Relaxed structures from a DFT study of the intrinsic stacking fault on (111) in a random fcc Au0.917Sn0.083 alloy

They can include metastable forms and reference structures, such as a clean host or a free molecule. Learned potentials proposed many of the starting structures, and made any amorphous part.

The alloy (Au66Sn6), relaxed in r2SCAN:
72
Lattice="8.8248 -5.095 0 0 10.19 0 -1.4708 0.8492 14.4517" pbc="T T T"
Au 5.854 -3.372 1.211
Au 4.383 -0.835 1.201
Au 7.302 -0.831 1.219
Au -0.09 1.724 1.214
Au 5.899 1.721 1.196
Sn 2.851 1.775 1.216
Au 1.42 4.29 1.206
Au 4.453 4.277 1.199
Au 7.368 4.258 1.203
Au -0.002 6.799 1.21
Au 2.934 6.784 1.205
Au 1.452 9.334 1.208
Au 7.332 -2.551 3.633
Au 5.868 -0.004 3.619
Au 1.432 2.53 3.632
Au 7.343 2.537 3.598
Au 4.423 2.551 3.612
Au -0.04 5.065 3.598
Au 2.946 5.069 3.586
Au 5.898 5.092 3.598
Au 1.435 7.595 3.605
Au 4.421 7.612 3.597
Au -0.025 10.173 3.619
Sn 2.927 -0.112 3.789
Au 5.872 -1.708 6.025
Au 7.33 0.837 5.998
Au -0.035 3.363 6.029
Au 2.94 3.373 6.005
Au 5.901 3.39 5.981
Sn 1.448 5.906 6.003
Au 4.447 5.942 5.973
Au 7.354 5.935 6.01
Au -0.021 8.503 6.026
Au 1.435 0.851 6.081
Au 4.424 0.856 6.063
Au 2.942 8.449 6.11
Au 5.872 -3.391 8.422
Au 7.324 -0.866 8.411
Au 4.424 -0.823 8.445
Au -0.051 1.673 8.442
Au 2.908 1.668 8.434
Au 5.933 1.685 8.406
Au 1.435 4.18 8.447
Sn 4.426 4.222 8.398
Au 7.378 4.241 8.426
Au 0.025 6.803 8.414
Au 1.467 -0.841 8.467
Au 2.962 6.82 8.453
Au 7.342 -2.559 10.83
Au 4.444 -2.507 10.84
Au 2.961 -0.001 10.837
Au 5.887 0.012 10.834
Au 1.459 2.481 10.849
Au 4.458 2.525 10.765
Au 7.38 2.571 10.835
Sn -0.005 5.12 10.827
Au 2.966 5.149 10.797
Au 5.91 5.111 10.839
Au -0.002 10.175 10.841
Au 1.504 7.677 10.852
Sn 3.094 3.45 13.103
Au 7.367 -4.234 13.241
Au 2.954 -1.672 13.245
Au 5.883 -1.667 13.249
Au 1.468 0.835 13.247
Au 4.435 0.846 13.238
Au -0.018 3.387 13.242
Au 5.972 3.41 13.243
Au 4.463 6.019 13.241
Au 7.361 0.858 13.265
Au 1.501 5.961 13.268
Au 0.032 8.49 13.255

The alloy (Au66Sn6), relaxed in r2SCAN:
72
Lattice="8.8248 -5.095 0 0 10.19 0 0 -1.6983 14.4267" pbc="T T T"
Au 7.375 -4.25 1.187
Au 2.879 -1.747 1.172
Au 5.957 -1.725 1.184
Au 1.439 0.801 1.233
Au 7.371 0.839 1.231
Au 0.046 3.381 1.195
Au 2.956 3.4 1.203
Au 5.885 3.418 1.196
Au 8.788 3.374 1.205
Au 1.462 5.926 1.192
Au 4.426 5.972 1.179
Sn 4.399 0.754 1.33
Au 8.781 -5.117 3.63
Sn 4.412 -2.567 3.629
Au 7.386 -2.56 3.612
Au 1.457 2.511 3.606
Au 4.435 2.515 3.613
Au 7.353 2.536 3.627
Au 0.028 5.075 3.608
Au 2.937 5.06 3.584
Au 5.888 5.077 3.594
Au 1.424 7.623 3.613
Au 2.868 -0.052 3.681
Au 5.948 -0.015 3.684
Au 7.335 -4.246 6.02
Au 8.796 -1.701 6.02
Au 1.423 0.826 6.042
Au 4.408 0.829 6.012
Au 7.392 0.845 6.027
Sn 2.92 3.383 6.007
Au 5.914 3.414 6.008
Au 4.41 5.947 6.034
Au 1.471 5.965 6.011
Au 0.001 8.493 6.026
Au 2.926 -1.705 6.077
Au 5.887 -1.712 6.063
Au 5.881 -3.37 8.437
Au 8.788 -3.405 8.411
Au 1.427 -0.867 8.431
Au 4.393 -0.857 8.433
Au 7.384 -0.861 8.431
Au 2.912 1.666 8.422
Sn 5.895 1.69 8.415
Au 1.48 4.268 8.415
Au 4.425 4.309 8.423
Au 7.345 4.266 8.431
Au 0.025 6.793 8.423
Au 2.939 6.814 8.451
Au 8.822 -5.096 10.832
Au 4.412 -2.537 10.829
Au 7.332 -2.529 10.833
Au 2.921 -0.041 10.809
Au 5.896 -0.004 10.813
Au 8.824 0.023 10.833
Sn 1.456 2.563 10.818
Au 4.446 2.619 10.778
Au 7.389 2.573 10.841
Au 2.965 5.136 10.828
Au 5.905 5.146 10.833
Au 1.463 7.636 10.828
Sn 4.428 0.954 13.143
Au 7.377 -4.232 13.215
Au 2.941 -1.698 13.225
Au 5.885 -1.684 13.242
Au 8.804 -1.69 13.247
Au 7.367 0.86 13.227
Au 2.928 3.463 13.225
Au 5.915 3.461 13.216
Au 1.452 5.96 13.214
Au 4.423 5.975 13.218
Au 0.016 8.49 13.233
Au 1.471 0.824 13.251

The alloy (Au66Sn6), relaxed in r2SCAN:
72
Lattice="8.8248 -5.095 0 0 10.19 0 1.4708 0.8492 14.4576" pbc="T T T"
Au 5.914 -1.701 1.154
Au 8.838 -1.707 1.19
Au 1.484 0.828 1.211
Au 7.356 0.849 1.202
Sn 4.427 0.865 1.21
Au 2.926 3.436 1.183
Au 5.905 3.448 1.189
Au 8.826 3.386 1.186
Au 1.448 5.943 1.182
Au 7.394 5.944 1.163
Au 4.426 5.98 1.188
Au 2.941 8.481 1.175
Au 5.956 6.76 3.546
Au 8.87 -3.422 3.577
Au 7.38 -0.892 3.598
Au 2.945 1.731 3.624
Au 5.884 1.714 3.616
Au 8.783 1.672 3.584
Au 1.453 4.235 3.604
Au 7.368 4.235 3.591
Au 4.41 4.275 3.568
Au 2.868 6.759 3.56
Au 1.444 9.308 3.599
Sn 4.409 -0.964 3.777
Au 8.845 -1.711 6.017
Au 1.455 0.839 6.012
Au 7.356 0.83 6.015
Au 2.934 3.362 6.023
Au 5.869 3.351 5.996
Au 8.798 3.377 5.994
Au 1.434 5.933 6.01
Sn 4.39 5.922 5.974
Au 7.382 5.958 5.99
Au 5.944 -1.702 6.094
Au 4.401 0.837 6.05
Au 2.866 8.495 6.094
Au 8.817 -3.388 8.439
Au 2.905 1.658 8.425
Au 5.867 1.658 8.427
Au 8.845 1.668 8.42
Au 1.462 4.222 8.402
Au 4.389 4.197 8.431
Sn 7.36 4.222 8.404
Au 2.944 6.794 8.439
Au 5.888 6.851 8.444
Au 4.399 -0.839 8.452
Au 7.377 -0.83 8.453
Au 1.459 9.336 8.466
Au 2.924 -0.021 10.847
Au 5.877 -0.01 10.83
Au 8.819 0.003 10.839
Au 1.474 2.533 10.831
Au 4.387 2.483 10.814
Au 7.362 2.532 10.798
Sn 2.918 5.107 10.827
Au 5.9 5.185 10.768
Au 7.382 -2.502 10.852
Au 8.841 5.122 10.864
Au 1.454 7.659 10.862
Au 4.411 7.683 10.853
Sn 5.911 3.533 13.093
Au 5.889 -1.679 13.231
Au 8.844 -1.686 13.245
Au 4.407 0.845 13.229
Au 7.371 0.856 13.211
Au 8.846 3.418 13.248
Au 7.382 6.013 13.242
Au 1.491 0.856 13.253
Au 2.927 3.38 13.261
Au 1.457 5.957 13.274
Au 4.397 6.008 13.27
Au 2.932 8.512 13.257

The alloy (Au66Sn6), relaxed in r2SCAN:
72
Lattice="8.8248 -5.095 0 0 10.19 0 -1.4708 0.8492 14.4675" pbc="T T T"
Au 2.929 -1.691 1.142
Au 7.368 -4.244 1.193
Au 5.898 -1.717 1.182
Au 1.452 0.852 1.203
Sn 4.415 0.867 1.201
Au 7.374 0.854 1.209
Au -0.014 3.388 1.17
Au 2.93 3.424 1.184
Au 5.92 3.426 1.187
Au 1.453 5.948 1.153
Au 4.424 5.954 1.168
Au 0.012 8.49 1.2
Au 1.417 4.228 3.53
Au 2.909 6.782 3.501
Au 7.349 -0.863 3.594
Au -0.006 1.691 3.589
Au 2.919 1.71 3.612
Au 5.899 1.728 3.613
Au 4.425 4.245 3.567
Au 7.368 4.245 3.593
Au -0.009 6.79 3.592
Au 5.904 6.75 3.58
Au 1.45 9.339 3.598
Sn 4.411 -0.953 3.76
Sn 2.845 5.115 5.861
Au 7.333 -2.569 5.999
Au 5.873 0.022 6.041
Au 1.418 2.531 5.998
Au 4.401 2.571 6.017
Au 7.349 2.553 6
Au -0.07 5.094 5.997
Au 5.9 5.077 6.008
Au 1.444 7.681 5.999
Au -0.011 10.192 5.997
Au 2.912 0.03 6.05
Au 4.411 7.606 6.083
Au 4.403 -0.862 8.446
Au 7.338 -0.896 8.414
Au 1.482 -0.84 8.437
Au 5.908 1.635 8.433
Au 0.003 1.686 8.416
Au 2.94 1.684 8.427
Au 1.464 4.241 8.377
Au 7.42 4.246 8.431
Au -0.006 6.803 8.399
Au 2.926 6.811 8.413
Sn 4.506 4.185 8.531
Au 5.9 6.776 8.454
Au 4.433 -2.532 10.847
Au 2.943 -0.023 10.841
Au 1.472 2.499 10.804
Au 7.348 2.559 10.836
Sn -0.028 5.106 10.813
Au 2.95 5.176 10.772
Au 1.468 7.678 10.836
Au 0.005 10.177 10.848
Au 7.369 -2.578 10.85
Au 5.872 -0.035 10.85
Au 4.442 2.487 10.865
Au 5.928 5.107 10.899
Sn 2.968 3.538 13.1
Au 2.949 -1.693 13.234
Au 1.47 0.85 13.224
Au -0.006 8.506 13.242
Au 7.381 -4.237 13.28
Au 5.894 -1.7 13.252
Au 4.433 0.83 13.262
Au 7.336 0.856 13.26
Au -0.007 3.391 13.257
Au 5.926 3.407 13.27
Au 1.452 6.003 13.253
Au 4.455 6.002 13.259

The alloy (Au66Sn6), relaxed in r2SCAN:
72
Lattice="8.8248 -5.095 0 0 10.19 0 0 -1.6983 14.4492" pbc="T T T"
Au 7.368 -4.247 1.193
Au 2.929 -1.717 1.194
Au 5.902 -1.714 1.191
Au 8.821 -1.706 1.191
Au 1.445 0.837 1.201
Au 7.378 0.845 1.204
Sn 4.411 0.857 1.191
Au 2.926 3.412 1.191
Au 5.915 3.414 1.178
Au 1.47 5.933 1.187
Au 4.426 5.943 1.191
Au 0.011 8.482 1.193
Au 5.922 -3.443 3.581
Au 1.453 -0.874 3.606
Au 7.363 -0.864 3.597
Au 0.003 1.679 3.587
Au 2.922 1.681 3.612
Au 5.895 1.701 3.616
Au 8.823 1.683 3.578
Au 1.447 4.214 3.576
Au 4.428 4.222 3.575
Au 7.372 4.226 3.576
Au 2.918 6.739 3.563
Sn 4.416 -0.971 3.773
Au 8.821 -5.107 5.984
Au 7.347 -2.559 5.991
Au 2.923 0.006 6.043
Au 8.802 -0.005 5.978
Au 1.422 2.517 5.986
Au 4.416 2.531 6.006
Au 7.381 2.534 5.97
Sn 2.911 5.075 5.993
Au 5.924 5.079 5.971
Au 1.463 7.654 6.002
Au 4.419 -2.626 6.08
Au 5.901 -0.005 6.053
Au 7.34 -4.208 8.417
Au 2.949 -1.709 8.426
Au 5.868 -1.674 8.419
Au 8.771 -1.683 8.389
Au 1.415 0.829 8.384
Au 4.384 0.842 8.417
Au 7.4 0.855 8.4
Au 2.878 3.357 8.39
Sn 5.945 3.399 8.401
Au 1.49 5.937 8.43
Au 0.052 8.48 8.412
Au 4.428 5.94 8.473
Au 8.821 -5.117 10.83
Au 4.397 -2.521 10.845
Au 7.318 -2.516 10.836
Au 2.912 -0.016 10.784
Au 5.884 0.027 10.772
Au 8.803 0.023 10.843
Sn 1.423 2.559 10.816
Au 4.449 2.663 10.756
Au 2.943 5.14 10.847
Au 1.464 7.628 10.846
Au 7.386 2.56 10.851
Au 5.908 5.165 10.883
Sn 4.434 0.969 13.068
Au 2.921 -1.702 13.233
Au 5.897 -1.688 13.229
Au 7.38 0.855 13.244
Au 2.935 3.459 13.246
Au 7.371 -4.224 13.251
Au 8.822 -1.688 13.261
Au 1.461 0.843 13.251
Au 5.92 3.458 13.251
Au 1.462 5.958 13.251
Au 4.412 5.968 13.256
Au 0.005 8.499 13.254

The alloy (Au66Sn6), relaxed in r2SCAN:
72
Lattice="8.8248 -5.095 0 0 10.19 0 1.4708 0.8492 14.4535" pbc="T T T"
Au 5.89 -1.715 1.203
Au 8.805 -1.693 1.191
Au 1.44 0.861 1.177
Sn 4.403 0.859 1.19
Au 7.355 0.856 1.193
Au 2.923 3.412 1.197
Au 5.918 3.407 1.184
Au 8.833 3.396 1.201
Au 1.462 5.943 1.191
Au 4.415 5.928 1.175
Au 7.367 5.935 1.211
Au 2.926 8.471 1.197
Au 8.826 -3.402 3.591
Au 7.369 -0.861 3.606
Au 2.915 1.675 3.601
Au 5.903 1.698 3.621
Au 8.823 1.683 3.577
Au 1.448 4.219 3.571
Au 4.439 4.226 3.565
Au 7.374 4.232 3.59
Au 2.925 6.749 3.563
Au 5.915 6.758 3.571
Au 1.447 9.332 3.596
Sn 4.404 -0.963 3.784
Au 7.349 -2.554 5.999
Au 8.804 0.001 5.992
Au 1.435 2.531 6.002
Au 4.412 2.531 5.981
Au 7.382 2.537 5.977
Sn 2.934 5.072 5.958
Au 5.925 5.082 5.971
Au 8.829 5.103 5.984
Au 1.463 7.666 5.989
Au 2.912 0.023 6.058
Au 5.903 -0.001 6.053
Au 4.418 7.581 6.089
Au 5.883 -1.685 8.425
Au 8.794 -1.698 8.396
Au 4.394 0.831 8.42
Au 7.396 0.833 8.42
Au 1.434 0.851 8.42
Au 2.91 3.354 8.393
Sn 5.911 3.353 8.41
Au 8.87 3.4 8.379
Au 1.491 5.96 8.385
Au 4.42 5.968 8.448
Au 7.339 5.969 8.384
Au 2.941 8.515 8.426
Au 8.82 -3.387 10.81
Au 4.412 -0.86 10.828
Au 7.313 -0.875 10.826
Au 2.957 1.664 10.838
Au 5.901 1.656 10.821
Au 8.844 1.734 10.817
Sn 1.439 4.263 10.822
Au 4.387 4.254 10.762
Au 7.425 4.279 10.761
Au 2.942 6.836 10.828
Au 5.886 6.792 10.841
Au 1.495 9.366 10.813
Sn 5.898 3.526 13.071
Au 5.874 -1.704 13.248
Au 4.406 0.831 13.242
Au 7.364 0.835 13.22
Au 1.479 0.875 13.243
Au 2.919 3.432 13.241
Au 8.86 3.436 13.228
Au 4.367 5.997 13.238
Au 7.388 5.998 13.25
Au 2.928 8.518 13.247
Au 8.815 -1.695 13.262
Au 1.447 5.988 13.265

The alloy (Au66Sn6), relaxed in r2SCAN:
72
Lattice="8.8252 -5.0952 0 0 10.1904 0 -1.4709 0.8492 14.4165" pbc="T T T"
Au 5.897 -3.397 1.223
Au 7.404 -0.921 1.167
Au 1.489 -0.84 1.247
Au 4.409 -0.834 1.18
Au 0.022 1.653 1.235
Au 2.946 1.706 1.223
Au 5.845 1.757 1.196
Au 1.474 4.199 1.247
Au 4.404 4.286 1.245
Au 7.336 4.274 1.237
Sn -0.008 6.805 1.199
Au 2.965 6.831 1.265
Sn 5.952 -0.061 3.486
Au 7.391 -2.594 3.627
Au 0.013 -0.004 3.64
Au 2.952 0.001 3.631
Au 1.484 2.534 3.636
Au 4.405 2.575 3.638
Au 7.35 2.591 3.625
Au 0.044 5.092 3.644
Au 2.945 5.107 3.636
Au 5.875 5.106 3.642
Au 4.41 7.625 3.636
Au 1.475 7.658 3.665
Au 5.872 -1.704 6.001
Au 1.419 0.849 6.026
Au 7.343 0.886 5.998
Au 0 3.393 6.019
Au 5.88 3.439 6.038
Au 2.914 3.461 6.024
Au 7.34 5.944 6.02
Au 1.459 5.967 6.025
Au 4.401 5.96 6.03
Au -0.018 8.498 6.028
Au 2.928 8.493 6.045
Sn 4.316 0.918 6.114
Sn 7.354 -0.848 8.423
Au -0.013 1.691 8.42
Au 5.907 1.753 8.449
Au 1.486 4.256 8.416
Au 4.416 4.262 8.426
Au 7.357 4.265 8.42
Au 0.003 6.819 8.415
Au 2.927 6.779 8.406
Au 5.86 6.775 8.419
Au 1.451 9.339 8.409
Au 4.396 -0.881 8.462
Au 2.91 1.736 8.465
Au 7.34 -2.572 10.836
Au 5.891 -0.004 10.837
Au 1.446 2.563 10.833
Au 4.451 2.564 10.821
Au 7.387 2.562 10.831
Au 0.014 5.09 10.814
Au 2.956 5.069 10.803
Au 5.898 5.085 10.806
Au 1.477 7.629 10.795
Au 4.41 7.585 10.832
Au -0.019 10.196 10.811
Sn 2.946 0.016 10.859
Au 5.875 -1.75 13.219
Au 7.341 0.813 13.185
Au 1.445 0.874 13.239
Au -0.049 3.359 13.233
Au 2.948 3.373 13.214
Au 5.903 3.375 13.199
Sn 1.489 5.912 13.247
Au 4.447 5.894 13.22
Au 7.353 5.907 13.239
Au 0.034 8.512 13.219
Au 2.962 8.472 13.239
Au 4.421 0.848 13.254

The alloy (Au66Sn6), relaxed in r2SCAN:
72
Lattice="8.8252 -5.0952 0 0 10.1904 0 0 -1.6984 14.4422" pbc="T T T"
Au 7.342 -4.276 1.132
Au 8.822 -1.696 1.144
Au 2.921 -1.661 1.233
Au 5.836 -1.709 1.184
Au 4.386 0.836 1.204
Au 7.31 0.825 1.199
Au 1.443 0.871 1.209
Au 2.965 3.37 1.197
Au 5.895 3.358 1.198
Au 8.801 3.424 1.207
Au 4.424 5.912 1.199
Sn 1.419 5.998 1.323
Sn 7.404 -2.598 3.482
Au 4.4 -2.523 3.619
Au 0.006 -0.036 3.622
Au 2.923 0.033 3.617
Au 5.846 0.025 3.612
Au 8.823 0.006 3.648
Au 7.355 2.523 3.624
Au 1.51 2.578 3.616
Au 4.42 2.565 3.615
Au 5.886 5.049 3.598
Au 2.979 5.11 3.64
Au 1.473 7.668 3.689
Au 7.309 -4.245 5.996
Au 8.803 -1.676 6.02
Au 1.449 0.871 6.001
Au 4.372 0.925 6.018
Au 7.348 0.865 6.025
Au 2.933 3.425 6.023
Au 5.877 3.407 6.023
Au 8.786 3.4 6.046
Au 1.461 5.949 6.035
Au 4.391 5.958 6.021
Au 2.868 -1.659 6.052
Sn 5.763 -1.621 6.114
Sn 8.82 -3.407 8.423
Au 1.449 -0.839 8.442
Au 2.958 1.709 8.409
Au 5.913 1.705 8.403
Au 4.409 4.238 8.394
Au 7.333 4.237 8.43
Au 1.481 4.275 8.414
Au 0.013 6.811 8.425
Au 2.92 6.811 8.403
Au 5.854 -3.419 8.459
Au 4.385 -0.799 8.479
Au 7.378 -0.805 8.474
Au 5.938 0.014 10.848
Au 1.483 2.541 10.797
Au 4.461 2.505 10.758
Au 7.384 2.534 10.813
Au 5.897 5.048 10.836
Au 0.038 5.114 10.846
Au 2.956 5.093 10.779
Au 1.465 7.639 10.835
Au 8.823 -5.116 10.871
Sn 4.419 -2.55 10.866
Au 7.379 -2.55 10.851
Au 2.934 0 10.85
Sn 3.047 3.331 13.13
Au 7.36 -4.256 13.229
Au 5.909 -1.714 13.25
Au 1.48 0.822 13.226
Au 4.46 0.797 13.232
Au 7.382 0.83 13.237
Au 0.022 3.386 13.219
Au 5.952 3.359 13.201
Au 0.029 8.459 13.223
Au 2.93 -1.709 13.269
Au 1.491 5.925 13.255
Au 4.426 5.921 13.252

The alloy (Au66Sn6), relaxed in r2SCAN:
72
Lattice="8.8252 -5.0952 0 0 10.1904 0 1.4709 0.8492 14.4449" pbc="T T T"
Au 5.853 -1.73 1.134
Au 8.836 -1.75 1.147
Au 1.464 0.828 1.196
Au 4.399 0.831 1.194
Au 7.312 0.879 1.174
Au 2.929 3.364 1.201
Au 5.87 3.396 1.198
Au 8.786 3.439 1.197
Au 4.4 5.917 1.19
Au 7.334 5.941 1.187
Au 2.941 8.496 1.211
Sn 1.398 5.981 1.327
Sn 7.308 -0.96 3.485
Au 8.839 -3.461 3.591
Au 4.38 -0.869 3.607
Au 2.935 1.661 3.592
Au 5.831 1.716 3.596
Au 1.465 4.193 3.644
Au 4.379 4.231 3.601
Au 7.321 4.26 3.607
Au 5.838 6.737 3.596
Au 2.924 6.788 3.632
Au 1.468 9.326 3.607
Au 8.741 1.74 3.664
Au 5.86 -1.69 6.016
Au 8.789 -1.721 6.003
Au 1.473 0.87 6.017
Au 4.383 0.879 6.009
Au 2.944 3.409 6.01
Au 5.859 3.474 6.013
Au 8.859 3.467 6.034
Au 1.484 5.974 6.007
Au 4.4 5.976 6.017
Au 7.342 5.96 6.015
Au 2.937 8.522 6.03
Sn 7.326 0.959 6.129
Au 8.815 -3.417 8.431
Au 7.341 -0.875 8.447
Au 4.409 -0.817 8.406
Au 2.943 1.708 8.421
Sn 1.481 4.248 8.404
Au 4.447 4.268 8.424
Au 7.385 4.255 8.412
Au 2.969 6.836 8.422
Au 5.89 6.79 8.411
Au 1.497 9.373 8.448
Au 5.872 1.751 8.458
Au 8.875 1.751 8.473
Au 7.382 -2.588 10.839
Au 2.934 0.014 10.84
Au 1.483 2.532 10.848
Au 4.423 2.547 10.842
Au 7.407 2.571 10.847
Au 2.947 5.091 10.801
Au 5.935 5.061 10.782
Au 8.849 5.096 10.829
Au 4.422 7.651 10.783
Sn 5.903 0.009 10.851
Au 8.855 0.005 10.85
Au 1.506 7.663 10.854
Sn 4.498 5.888 13.132
Au 5.89 -1.724 13.224
Au 8.852 -1.71 13.227
Au 1.49 0.838 13.244
Au 7.381 0.841 13.248
Au 2.958 3.356 13.211
Au 8.836 3.403 13.224
Au 1.487 5.942 13.237
Au 7.417 5.933 13.237
Au 4.411 0.829 13.271
Au 5.917 3.353 13.259
Au 2.943 8.495 13.254

The alloy (Au66Sn6), relaxed in r2SCAN:
72
Lattice="8.8252 -5.0952 0 0 10.1904 0 -1.4709 0.8492 14.451" pbc="T T T"
Au 7.311 0.884 1.145
Au 0.038 3.349 1.141
Au 7.35 -4.237 1.193
Au 2.938 -1.685 1.198
Au 5.868 -1.707 1.151
Au 1.477 0.834 1.21
Au 4.393 0.85 1.175
Au 2.953 3.378 1.201
Au 5.879 3.422 1.185
Au 4.415 5.954 1.197
Au -0.033 8.529 1.208
Sn 1.398 6 1.317
Sn 7.414 -0.91 3.487
Au 4.38 -0.852 3.568
Au 0.019 1.658 3.597
Au 2.938 1.678 3.6
Au 5.853 1.743 3.55
Au 1.512 4.203 3.635
Au 4.409 4.27 3.589
Au 7.323 4.271 3.597
Au 2.934 6.809 3.633
Au 5.86 6.794 3.588
Au 1.45 9.329 3.602
Au -0.072 6.832 3.658
Au 7.332 -2.538 6.003
Au 2.83 -0.018 6.001
Sn 5.693 0.137 5.986
Au 1.436 2.529 6.022
Au 7.303 2.599 6.042
Au 4.34 2.659 5.977
Au -0.032 5.091 6.032
Au 2.908 5.135 6.006
Au 5.86 5.143 6.001
Au 1.421 7.62 6.008
Au 4.387 7.656 6.019
Au -0.057 10.181 5.992
Au 4.399 -0.855 8.438
Au 0.018 1.644 8.424
Au 2.949 1.721 8.393
Au 5.872 1.722 8.447
Au 7.351 4.24 8.444
Au 1.541 4.258 8.418
Au 4.45 4.263 8.408
Au 0.008 6.799 8.421
Au 2.951 6.802 8.404
Au 5.891 6.779 8.436
Au 1.447 9.332 8.396
Sn 7.438 -0.917 8.528
Sn 2.95 0.015 10.844
Au 1.492 2.544 10.808
Au 7.371 2.541 10.836
Au 4.448 2.556 10.836
Au 3.01 5.074 10.783
Au 5.91 5.088 10.838
Au 4.452 7.619 10.831
Au 1.479 7.652 10.785
Au 7.382 -2.589 10.908
Au 5.914 -0.006 10.859
Au 0.038 5.092 10.861
Au -0.017 10.176 10.852
Sn 1.602 5.887 13.148
Au 5.918 -1.701 13.245
Au 4.436 0.839 13.249
Au 7.375 0.839 13.239
Au 0.048 3.343 13.238
Au 2.995 3.357 13.242
Au 5.899 3.405 13.214
Au 4.493 5.952 13.238
Au 2.957 8.478 13.224
Au 1.474 0.829 13.254
Au 7.384 5.921 13.276
Au 0 8.474 13.251

The alloy (Au66Sn6), relaxed in r2SCAN:
72
Lattice="8.8252 -5.0952 0 0 10.1904 0 0 -1.6984 14.4294" pbc="T T T"
Au 5.869 -1.698 1.147
Au 0.039 3.364 1.147
Au 7.346 -4.232 1.203
Au 2.946 -1.674 1.224
Au 1.482 0.843 1.218
Au 4.406 0.849 1.203
Au 7.31 0.894 1.161
Au 2.955 3.38 1.211
Au 5.871 3.418 1.208
Au 8.791 3.456 1.204
Au 4.407 5.951 1.206
Sn 1.414 6.013 1.317
Sn 7.405 -0.906 3.481
Au 5.86 -3.414 3.578
Au 4.411 -0.857 3.604
Au 1.466 -0.848 3.608
Au 0.023 1.662 3.598
Au 2.948 1.682 3.602
Au 5.864 1.712 3.597
Au 8.773 1.759 3.64
Au 1.507 4.211 3.643
Au 4.408 4.245 3.611
Au 7.329 4.267 3.601
Au 2.945 6.807 3.652
Au 8.796 -5.105 5.99
Au 4.4 -2.556 6.014
Au 7.337 -2.569 5.983
Au 2.869 -0.018 5.992
Au 8.797 0.018 5.99
Au 1.46 2.524 6.023
Au 4.365 2.59 5.994
Au 7.316 2.58 6.02
Au 2.913 5.108 6.006
Au 5.865 5.107 5.98
Au 1.44 7.638 6.004
Sn 5.774 0.055 6.101
Au 7.34 -4.277 8.399
Au 2.917 -1.723 8.394
Au 1.473 0.805 8.411
Au 4.387 0.828 8.448
Sn 0.016 3.397 8.419
Au 2.967 3.375 8.399
Au 5.881 3.4 8.399
Au 8.819 3.411 8.395
Au 4.402 5.907 8.365
Au 1.463 5.97 8.406
Au 5.866 -1.75 8.45
Au 7.364 0.888 8.454
Au 7.399 -2.556 10.846
Sn 4.399 -2.55 10.842
Au 0.001 0.008 10.83
Au 2.944 -0.009 10.835
Au 5.942 0.014 10.834
Au 1.504 2.522 10.799
Au 4.479 2.522 10.796
Au 7.377 2.578 10.83
Au 2.948 5.092 10.773
Au 5.904 5.091 10.813
Au 1.435 7.669 10.831
Au 0.031 5.113 10.855
Sn 3.037 3.34 13.134
Au 7.38 -4.248 13.226
Au 5.92 -1.701 13.22
Au 1.499 0.811 13.221
Au 4.467 0.809 13.239
Au 7.369 0.877 13.224
Au 0.03 3.4 13.231
Au 5.949 3.409 13.238
Au 4.422 5.936 13.224
Au 1.475 5.966 13.243
Au 0.021 8.507 13.247
Au 2.949 -1.706 13.258

The alloy (Au66Sn6), relaxed in r2SCAN:
72
Lattice="8.8252 -5.0952 0 0 10.1904 0 1.4709 0.8492 14.4422" pbc="T T T"
Au 8.881 -1.733 1.132
Au 5.882 -1.703 1.162
Au 1.494 0.829 1.209
Au 4.407 0.843 1.203
Au 7.301 0.902 1.155
Au 2.955 3.385 1.198
Au 5.865 3.426 1.199
Au 8.783 3.458 1.225
Au 4.411 5.951 1.201
Au 7.353 5.963 1.201
Au 2.952 8.493 1.195
Sn 1.408 6.002 1.327
Sn 7.417 -0.91 3.477
Au 8.855 -3.441 3.585
Au 4.401 -0.857 3.588
Au 2.956 1.689 3.594
Au 5.873 1.72 3.594
Au 1.51 4.213 3.647
Au 4.41 4.251 3.606
Au 7.326 4.273 3.613
Au 2.944 6.814 3.646
Au 5.86 6.773 3.589
Au 1.476 9.342 3.607
Au 8.775 1.761 3.653
Au 7.35 -2.563 5.971
Au 2.879 -0.01 5.995
Au 8.805 0.019 6.009
Au 1.468 2.525 6.004
Au 4.372 2.606 5.99
Au 7.325 2.587 6.033
Au 2.925 5.123 6.008
Au 5.858 5.121 5.998
Au 8.807 5.082 5.989
Au 1.443 7.643 6.014
Au 4.4 7.646 6.011
Sn 5.779 0.066 6.083
Au 5.874 -1.716 8.413
Sn 8.846 -1.72 8.433
Au 1.465 0.815 8.407
Au 4.373 0.895 8.436
Au 2.949 3.412 8.388
Au 5.88 3.419 8.391
Au 8.819 3.394 8.407
Au 4.395 5.946 8.393
Au 7.357 5.914 8.375
Au 1.465 5.959 8.402
Au 2.921 8.483 8.385
Au 7.357 0.89 8.453
Au 8.851 -3.432 10.844
Au 7.392 -0.852 10.833
Sn 4.418 -0.843 10.816
Au 2.932 1.701 10.828
Au 5.904 1.717 10.827
Au 8.835 1.708 10.834
Au 4.419 4.218 10.753
Au 7.357 4.233 10.803
Au 1.499 4.251 10.834
Au 2.917 6.793 10.792
Au 5.938 6.751 10.767
Au 1.449 9.327 10.812
Sn 4.484 5.863 13.121
Au 5.932 -1.716 13.224
Au 8.873 -1.699 13.222
Au 7.38 0.835 13.223
Au 2.985 3.34 13.216
Au 5.926 3.339 13.239
Au 8.817 3.432 13.218
Au 1.464 5.952 13.235
Au 7.414 5.964 13.244
Au 1.505 0.848 13.256
Au 4.446 0.806 13.256
Au 2.913 8.484 13.266
